Relaxed crystal structures

CaLaC4 (C2/m), relaxed in r2SCAN:
{"group": "C2/m", "cell": {"a": 7.573, "b": 3.92, "c": 7.542, "beta": 117.95}, "sites": [["Ca", "2a", 0, 0, 0], ["La", "2d", 0, 0.5, 0.5], ["C", "4i", 0.197, 0, 0.804], ["C", "4i", 0.2962, 0, 0.7069]]}

LaC6 (P63/mmc), relaxed in r2SCAN:
{"group": "P6_3/mmc", "cell": {"a": 4.319, "c": 9.646}, "sites": [["La", "2c", "1/3", "2/3", 0.25], ["C", "12i", 0.3336, 0, 0]]}

LaC8 (Fddd), relaxed in r2SCAN:
{"group": "Fddd", "origin": 1, "cell": {"a": 4.981, "b": 8.635, "c": 18.6}, "sites": [["La", "8a", 0, 0, 0], ["C", "32h", -0.0008, 0.167, 0.1251], ["C", "32h", -0.001, 0.3336, 0.1215]]}

LaC6 (R-3m), relaxed in r2SCAN:
{"group": "R-3m", "cell": {"a": 4.317, "c": 14.5}, "sites": [["La", "3a", 0, 0, 0], ["C", "18g", 0.3336, 0, 0.5]]}

LaC6 (P6/mmm), relaxed in r2SCAN:
{"group": "P6/mmm", "cell": {"a": 4.314, "c": 4.888}, "sites": [["La", "1a", 0, 0, 0], ["C", "6k", 0.3327, 0, 0.5]]}

LaC9 (P6/mmm), relaxed in r2SCAN:
{"group": "P6/mmm", "cell": {"a": 7.454, "c": 4.813}, "sites": [["La", "2c", "1/3", "2/3", 0], ["C", "6m", 0.1097, 0.2194, 0.5], ["C", "6m", 0.2217, 0.4434, 0.5], ["C", "6m", 0.4446, 0.8892, 0.5]]}

LaOsC2 (Amm2), relaxed in r2SCAN:
{"group": "Amm2", "cell": {"a": 4.203, "b": 4.752, "c": 6.185}, "sites": [["La", "2a", 0, 0, 0], ["Os", "2b", 0.5, 0, 0.6109], ["C", "4e", 0.5, 0.1487, 0.2908]]}

LaC4 (C2/m), relaxed in r2SCAN:
{"group": "C2/m", "cell": {"a": 7.506, "b": 4.288, "c": 7.955, "beta": 95.74}, "sites": [["La", "4i", 0.3528, 0, 0.315], ["C", "4i", 0.0753, 0, 0.4636], ["C", "4g", 0, 0.3332, 0], ["C", "8j", 0.1665, 0.1671, -0.0003]]}

La3C14 (C2/m), relaxed in r2SCAN:
{"group": "C2/m", "cell": {"a": 7.49, "b": 4.301, "c": 12.789, "beta": 93.63}, "sites": [["La", "2a", 0, 0, 0], ["La", "4i", 0.3601, 0, 0.3853], ["C", "4i", 0.0771, 0, 0.4776], ["C", "8j", 0.0218, 0.333, 0.1901], ["C", "8j", 0.1881, 0.167, 0.1894], ["C", "8j", 0.8553, 0.1666, 0.19]]}

La3C14 (C2/m), relaxed in r2SCAN:
{"group": "C2/m", "cell": {"a": 7.488, "b": 4.303, "c": 13.186, "beta": 104.69}, "sites": [["La", "2a", 0, 0, 0], ["La", "4i", 0.8215, 0, 0.3853], ["C", "4i", 0.5696, 0, 0.4777], ["C", "8j", 0.0836, 0.3327, 0.1895], ["C", "8j", 0.2505, 0.1665, 0.1902], ["C", "8j", 0.9175, 0.1665, 0.1902]]}

La3C14 (C2/m), relaxed in r2SCAN:
{"group": "C2/m", "cell": {"a": 7.49, "b": 4.299, "c": 12.934, "beta": 97.65}, "sites": [["La", "2a", 0, 0, 0], ["La", "4i", 0.101, 0, 0.3866], ["C", "4i", 0.4156, 0, 0.477], ["C", "8j", 0.0429, 0.3328, 0.1903], ["C", "8j", 0.2094, 0.167, 0.19], ["C", "8j", 0.8764, 0.1666, 0.19]]}
